Relaxed structures from a DFT study of Ta(NMe2)5 adsorbed on bare anatase TiO2(101)

They can include metastable forms and reference structures, such as a clean host or a free molecule. Learned potentials proposed many of the starting structures, and made any amorphous part.

A slab (C10H30N5O160TaTi80), relaxed in r2SCAN+rVV10 with the first 60 atoms held:
286
Lattice="15.2732 0 0 -6.3596 12.6643 0 0 0 37" pbc="T T F"
O 1.022 1.132 5
O 8.659 1.132 5
O -1.777 3.665 5
O 5.859 3.665 5
O 3.06 6.198 5
O 10.697 6.198 5
O 0.261 8.731 5
O 7.897 8.731 5
O -2.538 11.264 5
O 5.098 11.264 5
O 3.832 1.424 5.66
O 11.469 1.424 5.66
O 1.033 3.957 5.66
O 8.669 3.957 5.66
O -1.767 6.49 5.66
O 5.87 6.49 5.66
O 3.071 9.023 5.66
O 10.707 9.023 5.66
O 0.272 11.556 5.66
O 7.908 11.556 5.66
Ti 2.092 2.314 5.878
Ti 9.729 2.314 5.878
Ti -0.707 4.847 5.878
Ti 6.929 4.847 5.878
Ti -3.506 7.38 5.878
Ti 4.13 7.38 5.878
Ti 1.331 9.913 5.878
Ti 8.968 9.913 5.878
Ti -1.468 12.445 5.878
Ti 6.168 12.445 5.878
Ti 0.23 0.257 6.408
Ti 7.866 0.257 6.408
O 6.208 1.238 6.402
O 13.845 1.238 6.402
Ti 5.067 2.79 6.408
Ti 12.704 2.79 6.408
O 3.409 3.77 6.402
O 11.046 3.77 6.402
Ti 2.268 5.323 6.408
Ti 9.905 5.323 6.408
O 0.61 6.303 6.402
O 8.247 6.303 6.402
Ti -0.531 7.856 6.408
Ti 7.105 7.856 6.408
O -2.189 8.836 6.402
O 5.447 8.836 6.402
Ti -3.331 10.389 6.408
Ti 4.306 10.389 6.408
O -4.988 11.369 6.402
O 2.648 11.369 6.402
O 1.455 1.611 7.378
O 9.092 1.611 7.378
O -1.344 4.144 7.378
O 6.293 4.144 7.378
O 3.494 6.676 7.378
O 11.13 6.676 7.378
O 0.694 9.209 7.378
O 8.331 9.209 7.378
O -2.105 11.742 7.378
O 5.532 11.742 7.378
O 4.784 2.47 8.45
O 12.419 2.474 8.447
O 1.984 5.006 8.447
O 9.621 5.003 8.446
O 6.821 7.538 8.445
O -3.612 10.075 8.45
O 4.016 10.073 8.447
O 8.86 12.605 8.445
O -0.813 7.542 8.452
O 1.215 12.598 8.469
Ti 1.12 1.237 9.32
Ti 8.734 1.213 9.322
Ti -1.683 3.766 9.319
Ti 5.959 3.766 9.321
Ti 3.158 6.302 9.32
Ti 10.791 6.298 9.32
Ti 0.354 8.841 9.322
Ti 7.992 8.836 9.319
Ti -2.436 11.369 9.32
Ti 5.191 11.369 9.318
O 2.787 0.266 9.385
O 10.414 0.26 9.388
O -0.013 2.8 9.383
O 7.619 2.79 9.388
O 4.822 5.33 9.382
O 12.46 5.332 9.386
O 2.021 7.865 9.384
O 9.661 7.864 9.385
O -0.776 10.399 9.391
O 6.858 10.395 9.383
O 5.192 0.109 9.94
O 12.825 0.11 9.916
O 2.392 2.644 9.928
O 10.028 2.641 9.92
O -0.406 5.18 9.921
O 7.231 5.173 9.919
O -3.207 7.71 9.919
O 4.429 7.71 9.924
O 1.626 10.244 9.939
O 9.267 10.244 9.918
Ti 4.047 1.662 9.989
Ti 11.674 1.662 9.986
Ti 1.246 4.197 9.985
Ti 8.889 4.183 9.984
Ti -1.552 6.727 9.988
Ti 6.088 6.721 9.981
Ti -4.352 9.257 9.983
Ti 3.282 9.256 9.985
Ti 0.481 11.786 10.05
Ti 8.12 11.794 9.979
O 0.402 0.449 10.839
O 5.243 2.982 10.847
O 12.877 2.979 10.841
O 2.445 5.515 10.844
O 10.076 5.508 10.84
O 7.277 8.045 10.84
O 4.48 10.576 10.844
O 8.037 0.44 10.864
O -0.364 8.064 10.853
O -3.143 10.578 10.85
O 11.4 1.34 11.949
O 0.961 3.888 11.948
O -1.828 6.419 11.947
O 5.803 6.406 11.946
O 2.986 8.948 11.948
O 10.646 8.95 11.94
O 7.841 11.478 11.943
O 3.773 1.341 11.953
O 8.6 3.871 11.952
O 0.189 11.467 12.023
Ti 0.121 0.138 12.801
Ti 7.728 0.096 12.833
Ti 4.971 2.663 12.81
Ti 12.59 2.658 12.804
Ti 2.164 5.201 12.807
Ti 9.788 5.189 12.807
Ti 6.992 7.731 12.803
Ti -0.638 7.754 12.807
Ti -3.421 10.273 12.796
Ti 4.197 10.269 12.797
O 6.614 1.674 12.885
O 14.249 1.684 12.871
O 3.813 4.211 12.875
O 11.449 4.213 12.863
O 8.648 6.743 12.859
O 1.014 6.759 12.865
O -1.781 9.29 12.924
O 5.85 9.278 12.87
O -4.576 11.818 12.868
O 3.048 11.807 12.884
O 1.384 1.538 13.386
O 9.023 1.527 13.417
O -1.418 4.062 13.408
O 6.224 4.056 13.414
O 3.425 6.594 13.401
O 11.057 6.593 13.382
Ti 9.919 8.147 13.446
O 8.259 9.126 13.395
O 5.459 11.656 13.405
Ti 3.046 0.562 13.469
Ti 10.673 0.559 13.48
Ti 0.249 3.097 13.469
Ti 7.899 3.075 13.482
Ti -2.554 5.62 13.454
Ti 5.093 5.617 13.469
Ti 2.285 8.151 13.47
O 0.611 9.128 13.481
Ti 7.125 10.692 13.464
O -2.182 11.656 13.471
Ti -0.525 10.683 13.66
O 11.854 1.861 14.342
O 1.424 4.392 14.345
O 9.062 4.384 14.35
O -1.385 6.922 14.344
O 6.27 6.911 14.342
O -4.179 9.442 14.332
O 3.469 9.444 14.338
O 8.297 11.991 14.337
O 4.24 1.848 14.352
O 0.683 12 14.41
O 2.667 0.25 15.4
O 10.358 0.182 15.42
O -0.077 2.718 15.414
O 7.558 2.709 15.431
O 4.751 5.255 15.413
O 12.372 5.27 15.396
O 1.979 7.753 15.411
O 9.603 7.769 15.387
O 6.807 10.309 15.408
O -0.831 10.381 15.597
Ti -1.636 6.611 16.34
Ti 3.212 9.137 16.34
Ti -4.449 9.174 16.312
O 5.595 0.535 16.45
O 13.233 0.569 16.372
Ti 3.951 1.537 16.368
Ti 11.572 1.545 16.377
O 2.799 3.095 16.396
O 10.434 3.099 16.393
Ti 1.147 4.072 16.386
Ti 8.773 4.065 16.4
O 0.014 5.636 16.385
O 7.648 5.62 16.387
Ti 5.994 6.595 16.382
O 4.862 8.147 16.373
O 2.06 10.684 16.385
O 9.656 10.7 16.375
Ti 8 11.681 16.381
O -2.779 8.18 16.469
Ti 0.38 11.622 16.453
Ti -0.729 2.024 16.91
Ti 6.922 1.991 16.928
Ti 4.122 4.545 16.909
Ti 11.757 4.559 16.9
Ti 1.349 7.082 16.926
Ti 8.976 7.09 16.9
Ti 6.171 9.601 16.903
Ti 3.362 12.138 16.929
Ti -4.306 12.168 16.883
O -3.223 10.559 16.974
O 8.004 0.375 17.135
O 5.176 2.907 17.11
O 12.812 2.912 17.127
O -0.406 7.982 17.106
O 7.229 7.961 17.138
O 4.443 10.492 17.102
O 0.316 0.377 17.152
O 2.383 5.435 17.156
O 10.02 5.443 17.154
Ti -1.55 9.546 17.235
O 3.14 0.659 17.784
O 10.807 0.675 17.791
O 0.343 3.206 17.794
O 7.979 3.192 17.81
O -2.409 5.711 17.764
O 5.197 5.722 17.794
O 2.434 8.275 17.769
O 10.022 8.3 17.754
O 7.218 10.8 17.792
O -0.236 10.779 18.015
H 2.437 10.226 18.926
H 5.17 1.364 19.08
H -0.017 7.276 19.088
H 6.796 0.61 19.229
H -3.444 7.817 19.204
H 3.176 11.871 19.181
N -2.102 9.454 19.303
H -4.175 9.921 19.269
H -3.087 11.338 19.377
H -1.776 7.344 19.475
H 1.603 6.919 19.741
C -2.517 8.094 19.711
C -3.243 10.312 19.694
C 2.696 10.991 19.652
C 5.89 0.901 19.764
C 0.612 7.342 19.97
Ta -0.257 10.528 20.271
H 3.484 10.585 20.302
H 3.377 0.627 20.401
N 0.741 8.703 20.445
N 1.541 11.42 20.393
N -1.073 12.408 20.41
H 6.165 1.669 20.501
H 0.169 6.677 20.729
H 8.792 0.617 20.84
H -2.705 8.07 20.789
H -3.354 10.297 20.784
C 4.108 0.225 21.114
H 2.725 8.324 21.07
C 1.926 12.447 21.344
C 1.764 8.647 21.492
H -2.726 12.099 21.688
H 4.367 1.044 21.8
H 7.421 0.173 21.874
H 1.896 9.608 21.983
H -0.969 8.189 22.078
H 2.629 12.041 22.086
N -0.818 10.29 22.189
H 1.489 7.909 22.259
C -1.132 8.998 22.784
H -0.636 12.277 22.878
H -2.179 8.967 23.115
C -0.867 11.284 23.248
H -0.511 8.818 23.671
H -1.852 11.315 23.734
H -0.135 11.028 24.026

A slab (C10H30N5O160TaTi80), relaxed in r2SCAN+rVV10 with the first 60 atoms held:
286
Lattice="15.2732 0 0 -6.3596 12.6643 0 0 0 37" pbc="T T F"
O 1.022 1.132 5
O 8.659 1.132 5
O -1.777 3.665 5
O 5.859 3.665 5
O 3.06 6.198 5
O 10.697 6.198 5
O 0.261 8.731 5
O 7.897 8.731 5
O -2.538 11.264 5
O 5.098 11.264 5
O 3.832 1.424 5.66
O 11.469 1.424 5.66
O 1.033 3.957 5.66
O 8.669 3.957 5.66
O -1.767 6.49 5.66
O 5.87 6.49 5.66
O 3.071 9.023 5.66
O 10.707 9.023 5.66
O 0.272 11.556 5.66
O 7.908 11.556 5.66
Ti 2.092 2.314 5.878
Ti 9.729 2.314 5.878
Ti -0.707 4.847 5.878
Ti 6.929 4.847 5.878
Ti -3.506 7.38 5.878
Ti 4.13 7.38 5.878
Ti 1.331 9.913 5.878
Ti 8.968 9.913 5.878
Ti -1.468 12.445 5.878
Ti 6.168 12.445 5.878
Ti 0.23 0.257 6.408
Ti 7.866 0.257 6.408
O 6.208 1.238 6.402
O 13.845 1.238 6.402
Ti 5.067 2.79 6.408
Ti 12.704 2.79 6.408
O 3.409 3.77 6.402
O 11.046 3.77 6.402
Ti 2.268 5.323 6.408
Ti 9.905 5.323 6.408
O 0.61 6.303 6.402
O 8.247 6.303 6.402
Ti -0.531 7.856 6.408
Ti 7.105 7.856 6.408
O -2.189 8.836 6.402
O 5.447 8.836 6.402
Ti -3.331 10.389 6.408
Ti 4.306 10.389 6.408
O -4.988 11.369 6.402
O 2.648 11.369 6.402
O 1.455 1.611 7.378
O 9.092 1.611 7.378
O -1.344 4.144 7.378
O 6.293 4.144 7.378
O 3.494 6.676 7.378
O 11.13 6.676 7.378
O 0.694 9.209 7.378
O 8.331 9.209 7.378
O -2.105 11.742 7.378
O 5.532 11.742 7.378
O 12.418 2.474 8.449
O 1.983 5.006 8.449
O 9.62 5.006 8.449
O -0.817 7.539 8.449
O 6.82 7.54 8.448
O 4.02 10.072 8.449
O 8.859 12.605 8.449
O 4.782 2.472 8.45
O -3.616 10.072 8.451
O 1.221 12.604 8.451
Ti 1.118 1.236 9.322
Ti 8.75 1.233 9.322
Ti -1.682 3.768 9.321
Ti 5.953 3.768 9.322
Ti 3.154 6.302 9.322
Ti 10.79 6.302 9.321
Ti 0.354 8.835 9.32
Ti 7.992 8.836 9.321
Ti -2.445 11.366 9.322
Ti 5.192 11.368 9.322
O 2.784 0.265 9.386
O 10.419 0.266 9.386
O -0.015 2.799 9.384
O 7.62 2.798 9.386
O 4.821 5.331 9.385
O 12.457 5.331 9.385
O 2.021 7.864 9.385
O 9.658 7.865 9.386
O -0.778 10.397 9.387
O 6.859 10.398 9.385
O 5.19 0.111 9.927
O 12.826 0.112 9.924
O 2.392 2.644 9.927
O 10.027 2.645 9.924
O -0.408 5.178 9.923
O 7.228 5.178 9.922
O -3.209 7.711 9.924
O 4.428 7.711 9.923
O 1.629 10.243 9.926
O 9.266 10.244 9.924
Ti 4.048 1.661 9.991
Ti 11.681 1.663 9.988
Ti 1.247 4.194 9.988
Ti 8.883 4.193 9.987
Ti -1.555 6.725 9.988
Ti 6.084 6.726 9.986
Ti -4.353 9.259 9.993
Ti 3.284 9.26 9.988
Ti 0.485 11.792 9.996
Ti 8.122 11.795 9.987
O 0.403 0.45 10.845
O 8.037 0.448 10.848
O 5.239 2.981 10.847
O 12.878 2.981 10.846
O 2.44 5.515 10.846
O 10.075 5.517 10.846
O -0.36 8.048 10.846
O 7.277 8.048 10.846
O -3.157 10.579 10.848
O 4.476 10.582 10.845
O -1.84 6.411 11.95
O 5.8 6.41 11.949
O 3.763 1.342 11.958
O 11.396 1.349 11.953
O 0.961 3.879 11.953
O 8.597 3.88 11.952
O 2.999 8.945 11.954
O 10.634 8.943 11.957
O 0.198 11.474 11.963
O 7.839 11.479 11.952
Ti 0.121 0.133 12.811
Ti 7.748 0.129 12.815
Ti 4.953 2.663 12.815
Ti 12.593 2.664 12.811
Ti 2.154 5.199 12.811
Ti 9.791 5.202 12.809
Ti -0.643 7.734 12.803
Ti 6.992 7.736 12.806
Ti -3.443 10.262 12.81
Ti 4.19 10.268 12.811
O 6.609 1.683 12.876
O 14.248 1.682 12.876
O 3.81 4.215 12.872
O 11.447 4.216 12.868
O 1.012 6.749 12.874
O 8.645 6.749 12.879
O -1.788 9.281 12.881
O 5.848 9.285 12.873
O -4.584 11.815 12.876
O 3.047 11.816 12.878
O 1.382 1.529 13.413
O 9.016 1.53 13.414
O -1.418 4.06 13.414
O 6.217 4.061 13.414
O 3.418 6.595 13.411
O 11.052 6.594 13.418
O 0.618 9.126 13.421
O 8.252 9.128 13.419
O -2.181 11.658 13.428
O 5.455 11.665 13.406
Ti 3.049 0.557 13.485
Ti 10.681 0.562 13.478
Ti 0.25 3.091 13.478
Ti 7.884 3.09 13.475
Ti -2.556 5.619 13.475
Ti 5.083 5.622 13.471
Ti 2.287 8.158 13.478
Ti 9.918 8.157 13.49
Ti -0.515 10.688 13.499
Ti 7.121 10.694 13.473
O 1.425 4.383 14.35
O 9.059 4.385 14.347
O -1.376 6.914 14.341
O 6.249 6.923 14.344
O -4.18 9.455 14.35
O 8.3 11.986 14.349
O 4.221 1.855 14.356
O 11.855 1.857 14.351
O 3.455 9.458 14.35
O 0.657 11.991 14.357
O 2.702 0.194 15.431
O 10.346 0.189 15.423
O -0.084 2.713 15.424
O 7.548 2.72 15.422
O 4.747 5.25 15.417
O 12.384 5.242 15.416
O 1.956 7.78 15.423
O 9.584 7.789 15.433
O -0.844 10.316 15.443
O 6.768 10.34 15.413
O 5.594 0.567 16.403
O 13.231 0.561 16.395
Ti 3.934 1.539 16.402
Ti 11.573 1.545 16.394
O 2.8 3.093 16.399
O 10.435 3.097 16.399
Ti 1.143 4.069 16.393
Ti 8.779 4.083 16.38
O 0.009 5.623 16.379
O 7.636 5.635 16.383
Ti -1.646 6.61 16.358
Ti 5.978 6.616 16.37
O -2.789 8.163 16.374
O 4.822 8.163 16.392
Ti -4.448 9.137 16.38
Ti 3.166 9.145 16.394
O 2.03 10.698 16.396
O 9.666 10.688 16.397
Ti 0.369 11.674 16.402
Ti 8.013 11.671 16.388
Ti -0.726 2.014 16.922
Ti 6.916 2.025 16.925
Ti 4.121 4.553 16.923
Ti 11.754 4.554 16.932
Ti 1.32 7.075 16.921
Ti 8.949 7.086 16.948
Ti 6.136 9.623 16.904
Ti -4.291 12.143 16.929
Ti 3.346 12.155 16.922
Ti -1.484 9.607 16.958
O 12.812 2.905 17.147
O 10.015 5.446 17.12
O -0.417 7.962 17.137
O 7.205 7.994 17.085
O -3.224 10.511 17.124
O 4.401 10.508 17.149
O 0.327 0.368 17.155
O 7.971 0.381 17.152
O 5.172 2.908 17.154
O 2.377 5.434 17.155
O 3.143 0.661 17.81
O 10.781 0.669 17.802
O 0.344 3.2 17.803
O 7.983 3.217 17.8
O -2.425 5.743 17.778
O 5.194 5.74 17.792
O 2.377 8.268 17.804
O 10.067 8.255 17.805
O -0.406 10.807 17.816
O 7.219 10.786 17.797
H 8.085 6.168 19.009
H -2.168 9.243 19.143
H -2.473 7.475 19.214
H 9.381 10.611 19.302
H 8.232 7.936 19.375
H 11.678 4.345 19.461
H -4.207 10.264 19.746
H 10.004 4.888 19.757
C 7.982 6.962 19.791
C -2.143 8.334 19.794
H 6.907 6.953 20.025
H -1.085 8.204 20.068
C -5.198 10.47 20.145
C 10.958 4.681 20.232
H -1.784 5.398 20.441
H 7.591 9.819 20.576
H -5.168 11.418 20.702
H 10.837 3.817 20.902
N 11.472 5.836 20.933
N 8.801 6.685 20.93
N -2.978 8.541 20.936
H 8.191 4.649 21.02
N 9.628 9.379 20.992
H -2.427 10.581 21.145
C -2.421 5.57 21.32
Ta 10.551 7.606 21.424
C 8.266 9.654 21.428
C 8.311 5.532 21.664
C -2.502 9.655 21.735
H 12.908 4.665 21.941
H -2.009 6.401 21.891
H 7.874 8.833 22.029
H 8.237 10.571 22.034
H 7.328 5.748 22.106
H -1.5 9.445 22.136
H 8.995 5.265 22.471
H -3.171 9.85 22.575
N 10.558 7.563 23.398
H 11.272 5.592 23.556
H 9.846 9.525 23.65
C 10.964 6.418 24.194
C 10.143 8.666 24.248
H 10.137 6.073 24.831
H 11.801 6.678 24.855
H 9.295 8.373 24.882
H -4.312 8.973 24.913
